Relaxed crystal structures

Mg2Rh (I4/mmm), relaxed in PBE:
{"group": "I4/mmm", "cell": {"a": 3.205, "c": 10.129}, "sites": [["Rh", "2a", 0, 0, 0], ["Mg", "4e", 0, 0, 0.3566]]}

ThMg2 (P6/mmm), relaxed in r2SCAN:
{"group": "P6/mmm", "cell": {"a": 5.274, "c": 3.329}, "sites": [["Th", "1a", 0, 0, 0], ["Mg", "2d", "1/3", "2/3", 0.5]]}

ThMg2 (I4/mmm), relaxed in r2SCAN:
{"group": "I4/mmm", "cell": {"a": 3.395, "c": 13.743}, "sites": [["Th", "2a", 0, 0, 0], ["Mg", "4e", 0, 0, 0.3208]]}

PaMg2 (R-3m), relaxed in r2SCAN:
{"group": "R-3m", "cell": {"a": 6.154, "c": 13.389}, "sites": [["Pa", "6c", 0, 0, 0.4004], ["Mg", "3a", 0, 0, 0], ["Mg", "9d", 0.5, 0, 0.5]]}

PaMg2 (I4/mmm), relaxed in r2SCAN:
{"group": "I4/mmm", "cell": {"a": 3.087, "c": 14.81}, "sites": [["Pa", "2a", 0, 0, 0], ["Mg", "4e", 0, 0, 0.3278]]}

Mg2Nb (P4/nmm), relaxed in r2SCAN:
{"group": "P4/nmm", "origin": 2, "cell": {"a": 3.475, "c": 10.411}, "sites": [["Nb", "2c", 0.25, 0.25, 0.0572], ["Mg", "2c", 0.25, 0.25, 0.7705], ["Mg", "2c", 0.25, 0.25, 0.4067]]}

LaMg2 (P6/mmm), relaxed in r2SCAN:
{"group": "P6/mmm", "cell": {"a": 5.388, "c": 3.395}, "sites": [["La", "1a", 0, 0, 0], ["Mg", "2d", "1/3", "2/3", 0.5]]}

Mg2Ru (I4/mmm), relaxed in r2SCAN:
{"group": "I4/mmm", "cell": {"a": 3.309, "c": 9.043}, "sites": [["Ru", "2a", 0, 0, 0], ["Mg", "4e", 0, 0, 0.3488]]}
